Relaxed structures from a DFT study of these cases, among others:
- a bilayer of α-In2Se3-type In2S3 (fourfold side up) on α-In2Se3-type In2S3 (fourfold side down) in AbBcA BcAaB stacking; sites lettered from the bottom, anions in capitals
- a bilayer of α-In2Se3-type In2S3 (fourfold side up) on α-In2Se3-type In2S3 (fourfold side down) in AbBcA CaBbC stacking; sites lettered from the bottom, anions in capitals
- a bilayer of α-In2Se3-type In2S3 (fourfold side up) on α-In2Se3-type In2S3 (fourfold side down) midway between AbBcA BcAaB and AbBcA CaBbC stacking; sites lettered from the bottom, anions in capitals
- a bilayer of α-In2Se3-type In2S3 (fourfold side up) on α-In2Se3-type In2S3 (fourfold side down) in AbBcA AbCcA stacking; sites lettered from the bottom, anions in capitals
- a bilayer of α-In2Se3-type In2S3 (fourfold side up) on α-In2Se3-type In2S3 (fourfold side down) sliding from AbBcA BcAaB to AbBcA CaBbC stacking; sites lettered from the bottom, anions in capitals
- a bilayer of α-In2Se3-type In2S3 (fourfold side up) on α-In2Se3-type In2S3 (fourfold side down) with its upper layer shifted 1/6 of the cell's long diagonal from AbBcA AbCcA stacking; sites lettered from the bottom, anions in capitals
- a bilayer of α-In2Se3-type In2S3 (fourfold side up) on α-In2Se3-type In2S3 (fourfold side down) with its upper layer shifted 5/12 of the cell's long diagonal from AbBcA AbCcA stacking; sites lettered from the bottom, anions in capitals
- a bilayer of α-In2Se3-type In2S3 (fourfold side up) on α-In2Se3-type In2S3 (fourfold side down) with its upper layer shifted 7/12 of the cell's long diagonal from AbBcA AbCcA stacking; sites lettered from the bottom, anions in capitals

They can include metastable forms, forms that only their symmetry keeps from distorting, and reference structures, such as a clean host or a free molecule. Many lattices were held, and may come from another functional.

A free-standing sheet (4 In and 6 S atoms), relaxed in r2SCAN+rVV10:
10
Lattice="3.3495 -1.9338 0 3.3495 1.9338 0 0 0 30" pbc="T T F"
S 0 0 6.748
In 2.233 0 7.895
S 2.233 0 10.278
In 4.466 0 11.908
S 0 0 13.111
S 0 0 16.889
In 2.233 0 18.092
S 4.466 0 19.722
In 4.466 0 22.105
S 0 0 23.252

A free-standing sheet (4 In and 6 S atoms), relaxed in r2SCAN+rVV10 with the layers' lateral shift held:
10
Lattice="3.3495 -1.9338 0 3.3495 1.9338 0 0 0 30" pbc="T T F"
S 0.133 0 6.979
In 2.374 0 8.126
S 2.187 0 10.503
In 4.356 0 12.136
S 6.581 0 13.338
S 1.235 0 16.662
In 3.46 0 17.864
S 5.629 0 19.497
In 5.441 0 21.874
S 0.983 0 23.021

A free-standing sheet (4 In and 6 S atoms), relaxed in r2SCAN+rVV10:
10
Lattice="3.3495 -1.9338 0 3.3495 1.9338 0 0 0 30" pbc="T T F"
S 0 0 7.155
In 2.233 0 8.302
S 2.233 0 10.686
In 4.466 0 12.315
S 0 0 13.516
S 2.233 0 16.484
In 4.466 0 17.685
S 0 0 19.314
In 0 0 21.698
S 2.233 0 22.845

A free-standing sheet (4 In and 6 S atoms), relaxed in r2SCAN+rVV10 with the layers' lateral shift held:
10
Lattice="3.3495 -1.9338 0 3.3495 1.9338 0 0 0 30" pbc="T T F"
S 6.623 0 7.128
In 2.153 0 8.275
S 2.263 0 10.656
In 4.527 0 12.286
S 0.064 0 13.488
S 2.727 0 16.512
In 4.963 0 17.714
S 0.528 0 19.344
In 0.638 0 21.725
S 2.867 0 22.872

A free-standing sheet (4 In and 6 S atoms), relaxed in r2SCAN+rVV10 with the layers' lateral shift held:
10
Lattice="3.3495 -1.9338 0 3.3495 1.9338 0 0 0 30" pbc="T T F"
S 6.695 0 7.072
In 2.229 0 8.219
S 2.233 0 10.603
In 4.468 0 12.232
S 0.006 0 13.433
S 3.344 0 16.567
In 5.58 0 17.768
S 1.116 0 19.397
In 1.121 0 21.781
S 3.354 0 22.928

A free-standing sheet (4 In and 6 S atoms), relaxed in r2SCAN+rVV10 with the layers' lateral shift held:
10
Lattice="3.3495 -1.9338 0 3.3495 1.9338 0 0 0 30" pbc="T T F"
S 0.046 0 7.1
In 2.282 0 8.246
S 2.215 0 10.629
In 4.428 0 12.259
S 6.661 0 13.459
S 3.946 0 16.541
In 6.179 0 17.741
S 1.692 0 19.371
In 1.626 0 21.754
S 3.862 0 22.9

A free-standing sheet (4 In and 6 S atoms), relaxed in r2SCAN+rVV10:
10
Lattice="3.3495 -1.9338 0 3.3495 1.9338 0 0 0 30" pbc="T T F"
S 0 0 7.134
In 2.233 0 8.28
S 2.233 0 10.664
In 4.466 0 12.293
S 0 0 13.492
S 4.466 0 16.508
In 0 0 17.707
S 2.233 0 19.336
In 2.233 0 21.72
S 4.466 0 22.866

A free-standing sheet (4 In and 6 S atoms), relaxed in r2SCAN+rVV10 with the layers' lateral shift held:
10
Lattice="3.3495 -1.9338 0 3.3495 1.9338 0 0 0 30" pbc="T T F"
S 6.511 0 6.996
In 2.033 0 8.143
S 2.313 0 10.512
In 4.62 0 12.148
S 0.154 0 13.349
S 5.428 0 16.651
In 0.963 0 17.852
S 3.269 0 19.488
In 3.549 0 21.857
S 5.771 0 23.004

A free-standing sheet (4 In and 6 S atoms), relaxed in rev-vdW-DF2:
10
Lattice="3.3693 -1.9453 0 3.3693 1.9453 0 0 0 31" pbc="T T F"
S 0 0 7.232
In 2.246 0 8.398
S 2.246 0 10.804
In 4.492 0 12.429
S 0 0 13.653
S 0 0 17.347
In 2.246 0 18.571
S 4.492 0 20.196
In 4.492 0 22.602
S 0 0 23.768

A free-standing sheet (4 In and 6 S atoms), relaxed in rev-vdW-DF2 with the layers' lateral shift held:
10
Lattice="3.3693 -1.9453 0 3.3693 1.9453 0 0 0 31" pbc="T T F"
S 0.15 0 7.479
In 2.403 0 8.645
S 2.197 0 11.043
In 4.37 0 12.674
S 6.603 0 13.897
S 1.258 0 17.103
In 3.492 0 18.326
S 5.664 0 19.957
In 5.458 0 22.355
S 0.973 0 23.521

A free-standing sheet (4 In and 6 S atoms), relaxed in rev-vdW-DF2:
10
Lattice="3.3693 -1.9453 0 3.3693 1.9453 0 0 0 31" pbc="T T F"
S 0 0 7.653
In 2.246 0 8.819
S 2.246 0 11.225
In 4.492 0 12.85
S 0 0 14.073
S 2.246 0 16.927
In 4.492 0 18.15
S 0 0 19.775
In 0 0 22.181
S 2.246 0 23.347

A free-standing sheet (4 In and 6 S atoms), relaxed in rev-vdW-DF2 with the layers' lateral shift held:
10
Lattice="3.3693 -1.9453 0 3.3693 1.9453 0 0 0 31" pbc="T T F"
S 6.647 0 7.636
In 2.15 0 8.801
S 2.281 0 11.204
In 4.567 0 12.83
S 0.079 0 14.053
S 2.729 0 16.947
In 4.98 0 18.17
S 0.526 0 19.796
In 0.658 0 22.199
S 2.899 0 23.364

A free-standing sheet (4 In and 6 S atoms), relaxed in rev-vdW-DF2 with the layers' lateral shift held:
10
Lattice="3.3693 -1.9453 0 3.3693 1.9453 0 0 0 31" pbc="T T F"
S 6.723 0 7.561
In 2.23 0 8.726
S 2.251 0 11.133
In 4.504 0 12.757
S 0.016 0 13.98
S 3.354 0 17.02
In 5.604 0 18.243
S 1.119 0 19.867
In 1.139 0 22.274
S 3.385 0 23.439

A free-standing sheet (4 In and 6 S atoms), relaxed in rev-vdW-DF2 with the layers' lateral shift held:
10
Lattice="3.3693 -1.9453 0 3.3693 1.9453 0 0 0 31" pbc="T T F"
S 0.025 0 7.571
In 2.272 0 8.736
S 2.237 0 11.143
In 4.472 0 12.767
S 6.716 0 13.989
S 3.953 0 17.011
In 6.198 0 18.233
S 1.694 0 19.857
In 1.659 0 22.264
S 3.905 0 23.429

A free-standing sheet (4 In and 6 S atoms), relaxed in rev-vdW-DF2:
10
Lattice="3.3693 -1.9453 0 3.3693 1.9453 0 0 0 31" pbc="T T F"
S 0 0 7.618
In 2.246 0 8.783
S 2.246 0 11.19
In 4.492 0 12.814
S 0 0 14.033
S 4.492 0 16.967
In 0 0 18.186
S 2.246 0 19.81
In 2.246 0 22.217
S 4.492 0 23.382

A free-standing sheet (4 In and 6 S atoms), relaxed in rev-vdW-DF2 with the layers' lateral shift held:
10
Lattice="3.3693 -1.9453 0 3.3693 1.9453 0 0 0 31" pbc="T T F"
S 6.551 0 7.477
In 2.048 0 8.643
S 2.323 0 11.035
In 4.646 0 12.666
S 0.155 0 13.888
S 5.461 0 17.112
In 0.97 0 18.334
S 3.292 0 19.965
In 3.567 0 22.357
S 5.803 0 23.523

A free-standing sheet (4 In and 6 S atoms), relaxed in optB86b-vdW:
10
Lattice="3.3621 -1.9411 0 3.3621 1.9411 0 0 0 31" pbc="T T F"
S 0 0 7.234
In 2.241 0 8.403
S 2.241 0 10.807
In 4.483 0 12.432
S 0 0 13.658
S 0 0 17.342
In 2.241 0 18.568
S 4.483 0 20.193
In 4.483 0 22.597
S 0 0 23.766

A free-standing sheet (4 In and 6 S atoms), relaxed in optB86b-vdW with the layers' lateral shift held:
10
Lattice="3.3621 -1.9411 0 3.3621 1.9411 0 0 0 31" pbc="T T F"
S 0.156 0 7.48
In 2.406 0 8.649
S 2.188 0 11.044
In 4.355 0 12.675
S 6.584 0 13.901
S 1.261 0 17.099
In 3.49 0 18.325
S 5.656 0 19.956
In 5.439 0 22.351
S 0.965 0 23.52

A free-standing sheet (4 In and 6 S atoms), relaxed in optB86b-vdW:
10
Lattice="3.3621 -1.9411 0 3.3621 1.9411 0 0 0 31" pbc="T T F"
S 0 0 7.649
In 2.241 0 8.818
S 2.241 0 11.222
In 4.483 0 12.847
S 0 0 14.072
S 2.241 0 16.928
In 4.483 0 18.153
S 0 0 19.778
In 0 0 22.182
S 2.241 0 23.351

A free-standing sheet (4 In and 6 S atoms), relaxed in optB86b-vdW with the layers' lateral shift held:
10
Lattice="3.3621 -1.9411 0 3.3621 1.9411 0 0 0 31" pbc="T T F"
S 6.619 0 7.631
In 2.13 0 8.801
S 2.284 0 11.2
In 4.568 0 12.827
S 0.088 0 14.051
S 2.713 0 16.949
In 4.958 0 18.173
S 0.518 0 19.8
In 0.671 0 22.199
S 2.907 0 23.369

A free-standing sheet (4 In and 6 S atoms), relaxed in optB86b-vdW with the layers' lateral shift held:
10
Lattice="3.3621 -1.9411 0 3.3621 1.9411 0 0 0 31" pbc="T T F"
S 6.706 0 7.557
In 2.222 0 8.726
S 2.247 0 11.13
In 4.497 0 12.755
S 0.018 0 13.979
S 3.344 0 17.021
In 5.59 0 18.245
S 1.115 0 19.87
In 1.14 0 22.274
S 3.38 0 23.443

A free-standing sheet (4 In and 6 S atoms), relaxed in optB86b-vdW with the layers' lateral shift held:
10
Lattice="3.3621 -1.9411 0 3.3621 1.9411 0 0 0 31" pbc="T T F"
S 0.028 0 7.568
In 2.271 0 8.737
S 2.231 0 11.141
In 4.46 0 12.767
S 6.7 0 13.99
S 3.946 0 17.01
In 6.187 0 18.233
S 1.691 0 19.859
In 1.652 0 22.263
S 3.895 0 23.432

A free-standing sheet (4 In and 6 S atoms), relaxed in optB86b-vdW:
10
Lattice="3.3621 -1.9411 0 3.3621 1.9411 0 0 0 31" pbc="T T F"
S 0 0 7.612
In 2.241 0 8.781
S 2.241 0 11.185
In 4.483 0 12.809
S 0 0 14.031
S 4.483 0 16.969
In 0 0 18.191
S 2.241 0 19.815
In 2.241 0 22.219
S 4.483 0 23.388

A free-standing sheet (4 In and 6 S atoms), relaxed in optB86b-vdW with the layers' lateral shift held:
10
Lattice="3.3621 -1.9411 0 3.3621 1.9411 0 0 0 31" pbc="T T F"
S 6.468 0 7.5
In 1.97 0 8.671
S 2.356 0 11.046
In 4.69 0 12.683
S 0.205 0 13.907
S 5.398 0 17.093
In 0.913 0 18.317
S 3.248 0 19.954
In 3.633 0 22.329
S 5.859 0 23.5

A free-standing sheet (4 In and 6 S atoms), relaxed in LDA:
10
Lattice="3.3121 -1.9122 0 3.3121 1.9122 0 0 0 30" pbc="T T F"
S 0 0 6.859
In 2.208 0 8.009
S 2.208 0 10.382
In 4.416 0 11.972
S 0 0 13.181
S 0 0 16.819
In 2.208 0 18.028
S 4.416 0 19.618
In 4.416 0 21.991
S 0 0 23.141

A free-standing sheet (4 In and 6 S atoms), relaxed in LDA with the layers' lateral shift held:
10
Lattice="3.3121 -1.9122 0 3.3121 1.9122 0 0 0 30" pbc="T T F"
S 0.108 0 7.093
In 2.321 0 8.243
S 2.171 0 10.611
In 4.329 0 12.204
S 6.528 0 13.414
S 1.2 0 16.586
In 3.399 0 17.796
S 5.558 0 19.389
In 5.407 0 21.757
S 0.996 0 22.907

A free-standing sheet (4 In and 6 S atoms), relaxed in LDA:
10
Lattice="3.3121 -1.9122 0 3.3121 1.9122 0 0 0 30" pbc="T T F"
S 0 0 7.331
In 2.208 0 8.481
S 2.208 0 10.854
In 4.416 0 12.444
S 0 0 13.655
S 2.208 0 16.345
In 4.416 0 17.556
S 0 0 19.146
In 0 0 21.519
S 2.208 0 22.669

A free-standing sheet (4 In and 6 S atoms), relaxed in LDA with the layers' lateral shift held:
10
Lattice="3.3121 -1.9122 0 3.3121 1.9122 0 0 0 30" pbc="T T F"
S 6.54 0 7.294
In 2.12 0 8.444
S 2.241 0 10.814
In 4.483 0 12.404
S 0.072 0 13.615
S 2.688 0 16.385
In 4.901 0 17.596
S 0.519 0 19.186
In 0.64 0 21.556
S 2.844 0 22.706

A free-standing sheet (4 In and 6 S atoms), relaxed in LDA with the layers' lateral shift held:
10
Lattice="3.3121 -1.9122 0 3.3121 1.9122 0 0 0 30" pbc="T T F"
S 6.591 0 7.219
In 2.173 0 8.369
S 2.221 0 10.741
In 4.442 0 12.331
S 0.029 0 13.54
S 3.283 0 16.46
In 5.494 0 17.669
S 1.091 0 19.259
In 1.139 0 21.631
S 3.345 0 22.781

A free-standing sheet (4 In and 6 S atoms), relaxed in LDA with the layers' lateral shift held:
10
Lattice="3.3121 -1.9122 0 3.3121 1.9122 0 0 0 30" pbc="T T F"
S 0.035 0 7.236
In 2.245 0 8.386
S 2.194 0 10.758
In 4.387 0 12.348
S 6.595 0 13.556
S 3.893 0 16.444
In 6.101 0 17.652
S 1.67 0 19.242
In 1.619 0 21.614
S 3.829 0 22.764

A free-standing sheet (4 In and 6 S atoms), relaxed in LDA:
10
Lattice="3.3121 -1.9122 0 3.3121 1.9122 0 0 0 30" pbc="T T F"
S 0 0 7.263
In 2.208 0 8.413
S 2.208 0 10.786
In 4.416 0 12.376
S 0 0 13.583
S 4.416 0 16.417
In 0 0 17.624
S 2.208 0 19.214
In 2.208 0 21.587
S 4.416 0 22.737

A free-standing sheet (4 In and 6 S atoms), relaxed in LDA with the layers' lateral shift held:
10
Lattice="3.3121 -1.9122 0 3.3121 1.9122 0 0 0 30" pbc="T T F"
S 6.517 0 7.074
In 2.096 0 8.224
S 2.251 0 10.592
In 4.502 0 12.184
S 0.09 0 13.393
S 5.43 0 16.607
In 1.018 0 17.816
S 3.27 0 19.408
In 3.424 0 21.776
S 5.627 0 22.926

A free-standing sheet (4 In and 6 S atoms), relaxed in r2SCAN+rVV10 with the layers' lateral shift held:
10
Lattice="3.3495 -1.9338 0 3.3495 1.9338 0 0 0 30" pbc="T T F"
S 3.347 1.832 7.04
In 2.23 -0.108 8.187
S 2.231 0.038 10.566
In 4.468 0.084 12.197
S 3.354 -1.847 13.398
S 3.345 0.396 16.602
In 5.581 0.399 17.803
S 1.119 0.445 19.434
In 1.119 0.592 21.813
S 3.352 0.585 22.96
